Relaxed structures: amorphous Si57Al30Y13 oxynitride with 30% N

A learned potential made each cell by melting and quenching, and DFT then relaxed it at 0 K.

A cell of the glass, with its volume free (Al12N19O43Si23Y5), relaxed in r2SCAN+rVV10:
102
Lattice="10.6228 0 0 0 10.6228 0 0 0 10.6228" pbc="T T T"
N 9.123 4.207 0.018
Si 2.118 7.663 0.094
N 2.365 0.216 0.373
Si 1.963 4.571 0.395
O 9.836 9.791 0.378
O 3.532 8.367 0.45
Al 5.875 7.026 0.718
Si 3.791 9.982 0.821
N 3.114 3.431 0.962
N 7.455 6.133 1.122
Si 9.837 8.265 1.165
N 6.99 0.145 1.355
Al 1.942 1.744 1.364
Si 10.073 3.934 1.419
O 0.754 5.046 1.438
O 1.04 7.911 1.367
Al 8.797 0.095 1.604
N 0.215 2.468 1.597
O 5.029 1.941 1.994
Si 4.237 3.32 2.343
O 9.748 6.887 2.279
O 5.099 7.158 2.424
O 8.96 9.015 2.381
N 4.437 9.966 2.408
Si 5.742 0.521 2.465
O 5.324 4.508 2.45
Si 8.38 6.053 2.508
Al 0.815 6.558 2.52
N 9.202 4.59 2.754
O 9.64 0.574 3.13
O 1.708 1.221 3.147
Si 0.155 1.739 3.149
O 2.276 6.126 3.343
Al 5.809 5.856 3.398
Al 4.47 8.47 3.486
O 7.723 2.713 3.583
O 3.383 3.201 3.661
O 7.48 6.593 3.745
O 0.63 7.875 4.046
N 6.274 0.627 4.095
Si 9.004 3.617 4.097
N 10.473 2.828 4.407
Si 1.906 7.065 4.626
Y 9.67 9.338 4.603
Si 6.861 2.048 4.767
O 5.656 8.424 4.844
O 3.216 8.027 4.852
Y 2.029 2.945 5.147
O 5.869 5.749 5.198
Al 6.219 10.021 5.391
O 5.703 3.028 5.453
O 8.436 4.217 5.479
Al 7.212 7.182 5.622
O 3.681 4.711 5.779
N 1.305 6.032 5.867
O 9.1 6.874 5.921
O 7.742 9.202 5.937
O 0.24 10.526 5.908
O 7.845 1.721 6.078
Si 5.299 4.485 6.093
O 2.411 1.188 6.669
Al 9.095 3.076 6.684
Si 10.323 6.095 6.663
Si 2.627 5.45 6.839
N 5.102 10.58 6.751
Y 4.297 8.342 6.946
O 0.16 2.328 7.042
Si 0.777 0.783 7.115
O 10.073 4.571 7.269
N 6.447 7.468 7.444
Si 3.788 0.698 7.513
O 2.162 4.053 7.498
N 5.701 4.613 7.706
O 3.334 6.597 7.671
Al 7.698 8.927 7.845
Y 6.545 1.594 7.945
O 0.189 6.687 8.078
Al 0.646 3.65 8.227
O 8.544 2.709 8.346
N 9.436 9.038 8.265
O 4.333 1.988 8.352
Si 6.295 6.048 8.441
O 3.083 10.085 8.374
N 0.567 0.492 8.758
O 7.825 5.781 8.962
Si 10.383 7.926 9.008
N 7.36 10.426 9.027
Al 9.375 10.567 9.392
N 1.332 8.525 9.514
Si 1.779 10.202 9.488
Y 4.774 3.745 9.684
O 1.175 3.811 9.848
O 5.394 6.019 9.883
O 6.678 2.832 9.987
Si 8.33 2.821 9.981
Si 8.523 5.864 10.413
N 9.624 7.2 10.414
O 4.915 10.533 10.383
O 8.96 1.424 10.55
Si 6.495 10.061 10.486
O 2.492 6.066 10.598
O 6.429 8.446 10.561

A cell of the glass, with its volume free (Al12N18O44Si22Y6), relaxed in r2SCAN+rVV10:
102
Lattice="10.7255 0 0 0 10.7255 0 0 0 10.7255" pbc="T T T"
O 10.463 10.205 0.064
Al 2.229 4.351 0.206
Y 0.465 1.744 0.284
N 6.604 3.928 0.292
O 7.237 9.151 0.347
Y 3.652 9.773 0.305
O 4.954 6.12 0.487
O 2.668 0.994 0.618
Si 8.268 4.182 0.551
Al 10.105 6.451 0.558
O 7.926 0.873 0.839
O 0.836 5.475 0.848
N 3.895 3.667 1
Si 5.271 4.647 1.145
O 1.932 8.323 1.245
Al 0.211 9.069 1.379
Si 3.206 2.23 1.597
O 1.666 3.044 1.627
O 7.051 7.219 1.798
N 9.95 7.632 1.963
Al 6.921 8.996 2.103
O 5.295 9.809 2.171
O 10.062 1.256 2.288
N 8.57 4.594 2.263
Si 8.415 0.817 2.377
O 5.94 5.081 2.596
Si 7.347 5.89 2.719
O 4.003 1.372 2.755
O 0.707 9.922 2.836
O 2.677 5.811 2.919
Y 0.586 4.555 3.037
O 7.753 2.082 3.141
N 8.066 10.062 3.105
Si 4.449 10.61 3.404
Si 0.278 0.578 3.567
Si 8.367 3.483 3.628
Si 9.656 7.314 3.644
Y 1.956 7.862 3.605
O 3.288 9.543 3.715
O 1.468 1.553 3.975
N 8.074 6.642 4.051
Si 3.164 5.171 4.33
N 0.141 6.328 4.289
O 4.49 4.263 4.446
O 9.759 3.356 4.493
O 2.033 4.029 4.634
O 7.312 4.178 4.587
O 9.683 8.614 4.643
Si 8.77 9.975 4.73
N 5.346 0.232 4.816
N 9.923 0.496 4.844
O 6.131 8.222 5.098
Si 5.864 4.337 5.318
Al 2.109 2.404 5.392
N 3.077 6.539 5.391
Si 7.22 6.947 5.504
Al 10.069 2.027 5.846
N 5.948 5.9 5.893
Si 6.001 9.772 5.912
Si 5.095 1.5 5.982
N 7.692 10.039 6.036
O 3.545 1.796 6.072
O 5.869 2.921 6.091
Al 4.694 7.203 6.12
Y 10.02 5.899 6.392
N 0.882 2.477 6.709
O 8.274 7.041 6.717
O 4.771 8.926 6.818
O 8.813 1.914 7.044
Si 2.325 6.345 6.956
N 5.834 0.635 7.318
N 0.924 7.219 7.253
Al 7.717 0.574 7.352
O 2.042 4.798 7.361
O 3.686 6.923 7.746
Si 1.06 3.596 7.952
O 10.216 4.199 8.086
O 10.546 9.495 8.228
Al 3.841 8.869 8.362
Si 0.806 8.25 8.573
Al 9.165 2.816 8.673
O 7.478 3.134 8.703
Si 5.023 0.987 8.797
N 5.771 5.358 8.837
O 3.773 10.654 8.857
O 4.947 2.594 9.034
N 8.185 10.59 9.018
O 10.313 1.365 9.068
Si 6.135 3.797 9.274
N 2.274 8.586 9.341
Si 9.856 10.53 9.251
Al 4.337 6.264 9.417
O 1.532 3.33 9.546
O 4.888 8.118 9.631
O 2.734 5.806 10.001
O 0.116 7.435 9.961
O 5.756 0.392 10.172
Y 6.813 6.985 10.225
Si 7.288 10.634 10.423
O 9.363 3.167 10.635
O 8.666 5.696 10.628
Al 1.847 7.182 10.604

A cell of the glass, with its volume free (Al12N19O43Si23Y5), relaxed in r2SCAN+rVV10:
102
Lattice="10.7908 0 0 0 10.7908 0 0 0 10.7908" pbc="T T T"
N 4.085 2.122 0.139
Si 8.033 2.848 0.093
O 5.215 4.863 0.097
N 2.556 4.319 0.197
O 0.04 3.153 0.292
N 7.821 7 0.345
O 3.493 9.553 0.321
Si 5.458 1.133 0.454
O 2.235 7.086 0.502
Si 4.073 3.805 0.736
N 1.718 0.867 0.763
O 8.983 1.429 0.774
O 6.648 2.243 0.754
Al 10.766 1.5 0.997
O 7.867 9.747 1.007
Al 6.302 6.025 1.063
Si 0.875 7.541 1.229
O 8.634 3.909 1.349
Si 7.625 8.255 1.568
Al 2.576 10.039 1.679
N 10.769 6.233 1.806
O 6.011 7.708 1.791
O 5.428 0.338 1.887
O 1.215 8.884 2.156
N 4.115 3.772 2.434
Y 2.407 2.37 2.504
Y 7.609 0.604 2.631
N 6.459 5.097 2.6
O 0.089 1.572 2.799
Si 7.876 4.217 2.806
O 3.87 9.057 2.906
O 8.307 8.267 3.043
O 2.841 0.374 3.142
Si 10.433 5.505 3.256
Al 5.039 7.826 3.27
N 7.717 2.701 3.493
O 0.267 3.994 3.512
Si 5.028 4.748 3.499
O 8.873 5.259 3.568
Al 4.498 10.637 3.651
N 4.335 6.279 3.94
Si 0.146 2.485 4.154
N 5.872 0.875 4.397
O 0.216 6.433 4.459
O 6.105 8.605 4.54
Y 1.843 9.535 4.534
Si 6.505 2.497 4.59
O 1.708 2.382 4.697
Al 7.923 8.667 4.727
N 5.475 3.821 4.949
N 8.227 10.547 5.029
O 9.877 1.975 5.236
O 3.824 9.921 5.282
Si 3.64 6.44 5.482
O 0.151 10.335 5.543
O 2.193 7.557 5.554
Si 1.212 6.231 5.686
Si 6.763 0.396 5.832
Si 9.63 0.418 5.823
N 2.512 5.162 5.785
O 8.701 7.738 6.033
Al 2.346 3.332 6.094
Al 5.063 8.954 6.068
N 6.866 2.139 6.366
Si 5.299 3.175 6.582
N 4.673 7.191 6.565
O 3.807 2.599 6.676
O 0.851 3.532 6.942
O 10.776 6.144 6.95
N 6.151 10.14 6.943
Si 9.539 7.362 7.321
O 9.147 0.822 7.356
Al 8.388 2.444 7.607
O 9.248 3.986 7.7
Si 10.757 4.529 7.776
O 5.687 3.916 7.931
O 10.334 8.576 8.011
Si 4.631 7.123 8.27
O 8.778 6.687 8.618
N 4.484 8.744 8.743
Al 5.884 9.858 8.683
O 3.441 6.163 8.778
N 6.1 6.553 8.973
O 3.141 0.252 9.094
O 1.83 8.765 9.095
O 7.417 8.94 9.122
O 1.809 2.391 9.271
Al 6.144 4.779 9.299
N 0.653 5.005 9.284
O 8.16 2.114 9.355
Si 0.278 8.957 9.432
Si 7.466 7.356 9.455
Si 3.227 9.469 9.542
Y 8.507 10.779 9.817
O 10.571 10.389 9.918
O 6.007 0.282 9.958
Al 2.338 5.905 10.047
Si 1.273 3.636 10.149
O 7.655 4.337 10.086
Si 2.662 1.342 10.194
O 10.68 7.885 10.644
Y 9.622 5.527 10.772

A cell of the glass, with its volume free (Al12N19O43Si23Y5), relaxed in r2SCAN+rVV10:
102
Lattice="10.8887 0 0 0 10.8887 0 0 0 10.8887" pbc="T T T"
O 1.975 4.895 0.142
N 1.654 10.158 0.088
Al 3.707 4.731 0.242
Si 2.337 8.613 0.238
N 4.078 8.675 0.53
Al 5.132 10.28 0.524
O 10.653 3.943 0.613
N 4.314 1.021 0.695
Si 5.105 7.331 0.735
N 2.184 2.463 1.148
Si 8.144 4.166 1.247
Y 8.736 10.303 1.21
Si 1.211 3.861 1.323
O 6.442 4.261 1.313
O 8.521 5.864 1.316
O 1.642 7.709 1.468
Al 0.932 0.02 1.604
O 10.393 1.131 1.629
O 6.479 10.442 1.692
O 3.93 4.693 2.019
O 10.668 9.448 1.996
O 5.498 6.675 2.182
Al 3.304 1.509 2.345
Si 5.484 5.065 2.357
O 8.04 8.23 2.502
N 8.798 3.357 2.55
Si 8.746 6.802 2.616
Si 0.542 8.142 2.576
N 1.189 4.513 2.844
N 2.261 0.1 2.906
Si 9.568 1.878 2.891
O 10.345 6.927 2.885
Al 6.689 0.363 3.257
N 8.568 0.482 3.326
O 5.822 1.825 3.354
Al 2.789 4.439 3.608
O 3.64 2.811 3.743
N 5.781 4.617 3.943
O 8.163 6.016 3.95
O 1.262 8.586 3.94
O 3.807 8.824 3.979
Si 2.428 9.745 3.996
Al 7.418 8.529 4.146
N 10.602 2.342 4.201
Y 10.308 4.581 4.188
O 6.167 9.837 4.247
Si 5.231 2.981 4.29
Si 6.671 5.836 4.789
N 6.126 7.426 4.857
Si 5.096 8.767 4.944
Si 8.842 10.739 4.947
O 8.754 9.134 4.986
O 2.937 5.212 5.113
Si 0.139 1.536 5.541
O 2.431 10.321 5.528
O 10.322 0.103 5.62
O 7.639 0.662 5.643
O 5.516 2.786 5.831
O 7.02 5.244 6.236
O 10.291 5.253 6.29
O 4.676 9.286 6.471
Al 2.968 5.868 6.697
Si 2.999 9.361 6.707
N 2.668 7.69 6.913
N 0.682 2.092 6.981
Al 7.395 0.861 7.34
Si 5.115 2.716 7.413
O 3.555 3.083 7.411
O 4.626 6.047 7.373
Si 6.123 5.459 7.575
Si 0.043 5.772 7.644
O 8.799 1.873 7.759
O 0.181 7.448 7.773
Al 1.92 3.098 7.968
N 1.678 5.084 7.97
O 7.714 10.135 7.957
N 5.873 1.457 8.168
Si 10.319 1.7 8.191
O 5.949 3.993 8.231
Si 1.623 8.146 8.2
N 2.243 9.785 8.163
O 6.787 6.634 8.458
Y 4.818 7.919 8.874
O 10.712 0.368 8.979
O 10.745 2.983 9.139
N 10.322 5.582 9.339
Al 1.495 0.058 9.353
O 2.323 1.718 9.366
Si 7.465 10.12 9.518
Al 1.332 5.866 9.727
N 2.055 7.555 9.751
O 5.855 9.814 9.791
Y 8.296 6.876 9.983
Y 6.441 2.429 10.073
Si 9.924 4.045 10.052
O 8.501 9.033 10.236
O 4.19 3.308 10.289
O 7.756 0.61 10.382
N 8.292 3.876 10.459
O 4.444 6.183 10.61
Si 3.227 2.011 10.74
O 6.473 7.558 10.866

A cell of the glass, with its volume free (Al11N18O43Si23Y5), relaxed in r2SCAN+rVV10:
100
Lattice="10.8957 0 0 0 10.8957 0 0 0 10.8957" pbc="T T T"
N 2.586 0.256 0.011
N 3.108 3.084 0.089
N 0.137 9.611 0.077
Si 7.245 3.855 0.428
Si 1.713 4.114 0.406
N 1.964 5.78 0.571
Si 1.066 10.797 0.756
O 6.318 9.019 0.864
Si 5.124 7.918 1.068
O 0.226 1.168 1.229
O 3.756 8.828 1.182
O 6.904 2.438 1.296
Si 3.399 10.378 1.258
O 4.6 4.476 1.555
O 7.154 4.992 1.652
O 4.559 0.488 1.819
O 1.32 3.627 1.976
Si 7.958 1.751 2.25
O 1.965 10.318 2.222
Al 0.028 2.445 2.303
Y 3.551 2.477 2.324
Si 5.759 5.348 2.45
O 9.213 2.653 2.47
N 5.286 6.974 2.506
O 8.986 8.941 2.598
Y 2.173 5.949 2.948
N 0.394 7.3 2.85
N 7.485 0.376 2.972
Al 5.655 0.062 3.19
Al 9.541 7.41 3.195
O 5.109 9.421 3.536
Si 8.596 10.112 3.626
O 3.352 3.879 3.882
Si 4.751 7.912 3.936
O 0.488 2.3 4
O 5.739 4.714 3.988
Y 1.39 8.992 4.027
N 3.079 7.68 4.085
O 9.95 10.865 4.129
O 4.93 1.267 4.231
N 8.348 6.7 4.347
O 7.793 9.395 4.841
Si 0.448 3.652 5.012
Si 4.482 4.192 5.002
O 1.358 4.988 4.952
Al 10.616 1.073 5.341
N 9.783 4.077 5.274
Al 8.363 5.189 5.325
N 5.795 7.548 5.264
Si 7.471 7.856 5.281
Si 4.61 1.404 5.851
O 3.866 5.502 5.92
O 3.113 0.771 6.022
O 0.769 10.806 6.123
O 0.787 2.588 6.227
N 4.785 3.045 6.152
O 9.226 1.663 6.422
Al 2.116 5.609 6.459
Al 4.933 6.778 6.602
Si 9.154 3.368 6.744
N 7.723 4.217 6.725
O 1.869 7.308 6.839
O 8.151 7.626 6.782
O 5.493 0.461 6.884
Si 1.989 0.36 7.142
O 8.04 10.111 7.549
O 1.71 4.458 7.688
Si 0.946 3.033 7.841
O 5.883 5.981 7.811
O 2.414 9.824 7.85
Al 8.647 0.785 7.902
O 4.204 7.822 7.883
Y 5.972 3.793 7.974
Si 2.593 8.226 7.972
Si 8.263 8.604 8.076
N 10.144 3.444 8.187
N 1.783 1.621 8.331
O 7.185 1.674 8.426
Si 5.797 0.783 8.473
O 9.71 8.663 8.929
O 9.963 0.483 9.002
O 4.586 1.752 8.959
Al 5.677 7.143 9.082
N 7.111 8.202 9.251
O 3.757 4.993 9.438
O 2.119 7.653 9.436
O 5.869 10.528 9.611
Al 2.993 1.625 9.74
Si 9.979 4.228 9.727
O 10.043 5.817 9.888
Si 9.828 10.047 9.896
N 6.026 3.962 10.237
Al 3.157 6.446 10.235
Si 6.93 9.494 10.327
O 0.475 3.596 10.391
O 8.708 3.708 10.644
N 4.848 6.959 10.65
O 8.346 10.218 10.634
Si 4.455 4.187 10.693
Y 0.281 7.344 10.835

A cell of the glass, with its volume free (Al13N18O44Si22Y5), relaxed in r2SCAN+rVV10:
102
Lattice="11.0064 0 0 0 11.0064 0 0 0 11.0064" pbc="T T T"
N 10.618 3.221 0.131
N 5.062 9.725 0.101
O 9.525 0.604 0.332
O 6.12 1.291 0.273
O 6.574 7.147 0.373
Al 2.309 7.297 0.434
O 2.751 0.23 0.503
Si 10.816 1.593 0.456
O 10.22 8.846 0.531
N 7.667 9.847 0.549
Al 5.181 5.637 0.745
O 4.199 4.074 0.809
Si 7.793 6.182 1.067
Al 5.37 8.263 1.149
N 3.979 7.008 1.31
N 0.494 0.877 1.943
N 6.686 5.205 1.939
O 1.104 7.492 1.885
Si 2.154 0.679 2.028
O 8.873 6.949 2.037
O 2.958 2.059 2.247
Si 3.722 3.474 2.286
Al 10.306 8.167 2.261
Al 7.612 9.84 2.349
O 6.272 8.676 2.661
O 9.311 9.656 2.738
O 7.772 2.726 2.77
Si 6.613 3.863 2.928
O 2.639 10.391 2.854
O 5.153 3.2 3.03
O 2.906 4.632 3.018
O 6.999 0.206 3.226
Al 10.447 10.979 3.231
Y 2.738 6.678 3.301
Si 7.87 1.437 3.775
O 10.239 7.488 4.017
O 0.461 9.657 3.952
O 4.036 8.581 4.174
N 9.363 0.992 4.337
Y 8.446 6.194 4.328
Si 3.374 10.115 4.269
O 4.374 0.332 4.388
Al 5.83 8.525 4.366
O 6.948 4.391 4.501
Si 0.259 8.358 4.87
O 6.804 1.892 5.119
O 1.474 7.266 5.207
N 7.116 7.594 5.27
Al 5.658 0.491 5.485
O 6.118 9.813 5.616
O 2.421 10.079 5.572
Si 6.559 3.449 5.801
O 9.599 5.363 5.861
O 2.873 5.334 6.026
Al 9.512 0.519 6.089
O 0.247 0.543 6.315
O 5.093 3.734 6.277
O 0.051 8.965 6.391
Si 7.162 8.786 6.51
Si 1.898 6.445 6.645
Si 1.177 10.316 6.552
N 8.517 9.854 6.83
O 7.614 3.711 6.968
Al 3.538 4.01 7
O 5.237 0.855 7.084
O 3.047 2.327 7.404
Si 9.957 5.544 7.411
O 0.661 5.722 7.441
N 8.818 1.348 7.56
O 2.541 7.56 7.631
O 6.568 8.243 7.914
Al 9.783 8.661 7.92
O 1.742 10.06 8.014
Si 4.187 1.418 8.102
Si 8.601 2.944 8.068
N 9.204 6.883 8.16
Si 8.278 10.886 8.309
N 9.857 4.11 8.425
O 3.202 4.612 8.626
Si 1.844 8.591 8.712
O 0.306 8.176 8.845
O 5.125 2.5 9.119
Y 7.036 6.499 9.067
N 6.863 0.255 9.22
N 9.285 9.877 9.249
N 3.517 0.366 9.275
Y 1.081 4.138 9.469
N 7.789 2.956 9.59
Si 6.567 1.864 9.798
Al 4.185 3.911 9.935
O 5.419 5.22 10.024
O 0.778 1.071 10.145
Si 2.364 1.229 10.179
N 2.603 8.724 10.216
O 2.707 2.782 10.303
Al 9.142 3.914 10.372
Y 10.37 6.977 10.368
Si 3.594 10.077 10.438
O 1.353 6.065 10.535
N 8.579 5.615 10.724
Si 6.432 10.692 10.811
Si 9.239 10.051 10.917
